Relaxed surfaces of ErNaTi2O6 (Pmc21)

Miller indices refer to the conventional cell with roughly a = 7.5 Å, b = 5.2 Å, c = 5.5 Å. A slab's termination, or an adsorbate's site, needn't be the most stable one. Unless it was free, the lattice is the bulk crystal's, which may come from another functional.

A (010) slab (4 Er, 4 Na, 24 O and 8 Ti atoms), relaxed in r2SCAN+rVV10:
40
Lattice="5.4091 0 0 0 7.6181 0 0 0 25.2856" pbc="T T F"
O 4.383 1.608 7.807
O 4.383 6.01 7.807
Na 0.118 3.809 8.213
O 2.654 3.809 8.295
Er 0.199 0 8.726
Ti 2.957 1.998 8.766
Ti 2.957 5.62 8.766
O 2.422 0 8.904
O 0.986 2.053 9.637
O 0.986 5.565 9.637
O 3.678 2.062 10.415
O 3.678 5.556 10.415
O 5.182 0 10.827
Ti 0.116 1.992 11.225
Ti 0.116 5.626 11.225
Er 3.019 0 11.434
Na 2.583 3.809 11.365
O 0.138 3.809 11.676
O 1.517 1.419 12.376
O 1.517 6.199 12.376
O 4.222 1.419 12.909
O 4.222 6.199 12.909
O 2.842 3.809 13.61
Er 0.315 0 13.851
Na 5.287 3.809 13.921
Ti 2.821 1.992 14.061
Ti 2.821 5.626 14.061
O 2.478 0 14.459
O 0.974 2.062 14.87
O 0.974 5.556 14.87
O 3.691 2.053 15.649
O 3.691 5.565 15.649
O 5.127 0 16.381
Ti 0.253 1.998 16.519
Ti 0.253 5.62 16.519
Er 2.904 0 16.559
O 5.359 3.809 16.991
Na 2.823 3.809 17.072
O 1.678 1.608 17.478
O 1.678 6.01 17.478

A (100) slab (4 Er, 4 Na, 24 O and 8 Ti atoms), relaxed in r2SCAN+rVV10:
40
Lattice="5.2504 0 0 0 5.4091 0 0 0 30.5161" pbc="T T F"
O 1.832 0.148 7.6
Na 4.068 5.232 7.578
Ti 1.359 0.118 9.222
O 4.893 1.083 9.229
O 0.195 3.828 9.182
Ti 4.1 2.739 9.659
O 2.429 1.575 10.028
O 2.834 4.239 9.958
Er 3.852 0.309 11.399
O 4.533 2.55 11.416
Er 1.464 3.075 11.418
O 0.776 5.238 11.47
O 2.891 4.246 12.844
O 2.41 1.562 12.857
Ti 1.225 0.088 13.324
O 4.92 1.046 13.54
Ti 3.987 2.78 13.515
O 0.327 3.729 13.569
O 1.685 0.149 15.241
Na 3.936 5.277 15.243
Na 1.315 2.573 15.273
O 3.566 2.853 15.275
O 4.923 1.024 16.947
Ti 1.263 0.075 17.001
O 0.33 3.75 16.976
Ti 4.025 2.792 17.192
O 2.36 1.542 17.672
O 2.841 4.266 17.659
O 4.474 2.533 19.047
Er 3.786 0.371 19.098
Er 1.398 3.013 19.117
O 0.717 5.255 19.1
O 2.821 4.28 20.488
O 2.416 1.535 20.558
Ti 1.151 0.034 20.857
O 5.055 1.124 21.334
Ti 3.891 2.822 21.294
O 0.357 3.788 21.287
Na 1.183 2.528 22.938
O 3.418 2.852 22.916

A (111) slab (8 Er, 8 Na, 48 O and 16 Ti atoms), relaxed in r2SCAN+rVV10 with the first 32 atoms held:
80
Lattice="7.5382 0 0 3.6569 8.4987 0 0 0 29.3286" pbc="T T F"
O 7.083 8.226 12.335
Er 5.112 3.773 12.745
Er 8.982 3.819 12.651
O 1.191 1.401 12.82
O 10.357 8 12.791
O 3.346 5.207 13.085
Ti 6.955 1.292 13.311
Ti 3.106 1.255 13.385
O 6.327 5.778 13.413
O 7.09 3.284 13.734
O 4.942 1.64 13.818
Na 4.815 7.354 14.096
Na 8.597 7.361 14.084
O 2.606 2.958 14.394
O 8.729 5.153 14.676
O 2.67 0.356 14.934
O 4.942 4.215 15.092
Ti 3.106 4.793 15.134
Ti 6.955 4.829 15.06
O 7.227 0.963 15.188
O 3.426 6.555 15.712
Er 5.326 2.149 16.028
Er 1.455 2.103 16.122
O 6.7 6.33 16.168
O 8.729 8.23 16.197
O 7.227 3.537 16.462
Ti 6.955 8.121 16.688
O 2.67 4.108 16.79
Ti 10.644 8.084 16.762
O 3.433 1.614 17.112
O 4.942 8.469 17.195
Na 4.94 5.691 17.461
O 8.487 8.007 7.798
O 2.921 6.079 8.033
O 5.034 7.634 8.133
Ti 10.287 7.867 8.343
Ti 6.736 8.165 8.509
O 6.942 4.394 8.566
O 6.985 1.306 8.863
Er 5.029 5.514 9.216
O 4.758 3.163 9.32
Er 8.715 5.453 9.378
O 2.907 1.164 9.481
Ti 6.717 2.901 9.694
O 7.012 6.878 9.754
Ti 3.11 2.96 10.091
O 9.926 7.465 10.085
O 8.709 3.294 10.238
O 3.177 4.895 10.391
Na 0.911 0.634 10.645
Na 4.913 0.552 10.853
O 6.173 4.696 11.037
O 4.801 6.874 11.227
O 6.398 2.089 11.524
O 8.578 5.849 11.707
Ti 3.061 6.509 11.682
O 3.379 2.618 11.847
Ti 6.716 6.41 11.754
Na 8.67 5.667 17.349
O 6.478 1.224 17.791
O 5.028 3.465 18.074
O 10.294 7.004 18.233
O 1.28 2.511 18.504
Ti 6.933 3.098 18.547
Ti 3.255 3.173 18.565
O 7.221 7.85 18.589
O 7.4 4.86 18.977
Er 1.705 0.443 19.292
Er 5.34 0.581 19.558
O 3.082 4.637 19.794
O 3.453 1.812 19.891
O 5.182 6.615 19.88
Ti 3.171 6.639 19.959
O 6.461 2.496 20.145
Ti 7.082 6.206 20.165
O 11.025 8.425 20.36
O 8.887 6.967 20.511
Na 8.586 3.803 20.892
Na 5.079 4.078 20.957
O 6.929 5.278 21.587

A (001) slab (8 Er, 8 Na, 48 O and 16 Ti atoms), relaxed in r2SCAN+rVV10 with the first 32 atoms held:
80
Lattice="9.2521 0 0 3.2931 8.6462 0 0 0 26.0981" pbc="T T F"
O 8.798 0.659 11.326
O 5.819 4.982 11.326
Na 3.887 1.073 11.367
Na 10.159 5.396 11.367
Ti 0.912 2.153 11.58
O 2.19 3.535 11.626
Ti 3.936 4.237 11.58
Ti 7.185 6.476 11.58
O 8.463 7.858 11.626
Ti 10.208 8.56 11.58
Er 7.059 3.182 11.843
Er 4.079 7.505 11.843
O 1.911 0.915 12.513
O 4.737 2.863 12.513
O 8.184 5.238 12.513
O 11.01 7.186 12.513
O 6.72 1.143 13.049
O 9.085 2.773 13.049
O 3.741 5.466 13.049
O 6.106 7.096 13.049
O 6.727 3.665 14.031
O 3.747 7.988 14.031
Na 2.386 3.25 14.071
Na 8.659 7.573 14.071
Ti 2.337 0.086 14.284
O 4.083 0.788 14.33
Ti 5.36 2.17 14.284
Ti 8.609 4.409 14.284
O 10.355 5.112 14.33
Ti 11.633 6.493 14.284
Er 8.466 1.141 14.547
Er 5.486 5.464 14.547
O 9.053 2.872 7.701
O 3.66 5.531 7.701
Na 2.314 3.354 8.187
O 6.341 3.411 8.169
O 4.121 8.257 8.169
O 4.058 0.825 8.322
Ti 8.696 4.223 8.796
Ti 2.524 6.346 8.796
Na 8.668 7.559 8.804
Ti 2.345 0.154 8.924
Ti 5.294 2.187 8.924
O 10.309 5.179 8.868
Er 8.677 1.153 9.071
Er 5.4 5.271 9.071
O 7.558 5.689 9.202
O 10.812 7.931 9.202
O 1.606 1.574 9.718
O 4.23 3.382 9.718
O 6.385 1.513 10.211
O 5.879 7.541 10.211
O 8.73 3.189 10.295
O 3.478 5.946 10.295
O 1.531 1.554 15.056
O 4.275 3.445 15.056
O 7.734 5.751 15.123
O 10.691 7.788 15.123
O 6.428 1.599 15.604
O 5.783 7.531 15.604
O 8.736 3.169 15.686
O 3.494 5.933 15.686
O 8.888 0.773 16.678
O 5.68 4.939 16.678
Ti 1.092 2.124 16.782
Ti 3.899 4.059 16.782
O 2.06 3.723 17.026
Ti 7.3 6.199 17.221
O 8.793 7.379 17.214
Ti 10.426 8.353 17.221
Er 6.829 3.003 17.322
Er 4.329 7.657 17.322
O 1.932 1.016 17.805
O 4.636 2.879 17.805
O 7.977 4.734 18.021
Na 10.134 5.432 17.989
O 11.555 7.2 18.021
Na 4.221 0.587 18.291
O 6.725 1.065 18.292
O 6.176 7.064 18.292

A (100) slab (8 Er, 8 Na, 48 O and 16 Ti atoms), relaxed in r2SCAN+rVV10:
80
Lattice="5.4091 0 0 0 10.5008 0 0 0 30.5161" pbc="T T F"
Na 5.292 6.651 7.522
Na 2.588 9.1 7.522
O 2.931 6.9 7.572
O 0.226 8.851 7.572
O 1.014 5.527 9.222
Ti 2.793 6.498 9.223
Ti 0.088 9.253 9.223
O 3.719 10.224 9.222
O 1.081 0.395 9.282
O 3.785 4.856 9.282
Ti 2.745 1.182 9.697
Ti 0.041 4.068 9.697
O 4.291 7.654 9.93
O 1.586 8.097 9.93
O 4.228 2.401 10.035
O 1.523 2.85 10.035
O 2.552 0.717 11.441
Er 0.302 1.364 11.445
Er 3.007 3.886 11.445
O 5.256 4.533 11.441
Er 0.379 6.759 11.359
Er 3.084 8.992 11.359
O 2.535 6.044 11.457
O 5.24 9.707 11.457
O 4.239 2.401 12.852
O 1.535 2.849 12.852
O 4.272 7.624 12.853
O 1.567 8.127 12.853
Ti 2.784 6.475 13.346
Ti 0.079 9.276 13.346
Ti 2.782 1.276 13.504
Ti 0.078 3.975 13.504
O 1.038 0.341 13.554
O 3.742 4.909 13.554
O 1.042 5.545 13.569
O 3.747 10.206 13.569
Na 5.269 6.558 15.218
O 2.85 6.945 15.241
O 0.145 8.806 15.241
Na 2.564 9.194 15.218
Na 5.269 1.307 15.298
O 2.85 1.695 15.276
O 0.145 3.556 15.276
Na 2.564 3.943 15.298
O 1.042 0.295 16.947
O 3.747 4.956 16.947
O 1.038 5.591 16.962
Ti 2.782 6.526 17.012
Ti 0.078 9.225 17.012
O 3.742 10.16 16.962
Ti 2.784 1.225 17.17
Ti 0.079 4.026 17.17
O 4.272 2.374 17.663
O 1.567 2.877 17.663
O 4.239 7.652 17.664
O 1.535 8.099 17.664
O 2.535 0.794 19.059
O 5.24 4.456 19.059
O 2.552 5.967 19.075
Er 0.302 6.614 19.071
Er 3.007 9.137 19.071
O 5.256 9.784 19.075
Er 0.379 1.508 19.157
Er 3.084 3.742 19.157
O 4.228 7.651 20.481
O 1.523 8.1 20.481
O 4.291 2.404 20.586
O 1.586 2.847 20.586
Ti 2.745 6.433 20.819
Ti 0.041 9.319 20.819
O 1.081 5.645 21.234
O 3.785 10.106 21.234
O 1.014 0.277 21.294
Ti 2.793 1.248 21.293
Ti 0.088 4.002 21.293
O 3.719 4.974 21.294
O 2.931 1.649 22.944
O 0.226 3.601 22.944
Na 5.292 1.401 22.994
Na 2.588 3.85 22.994
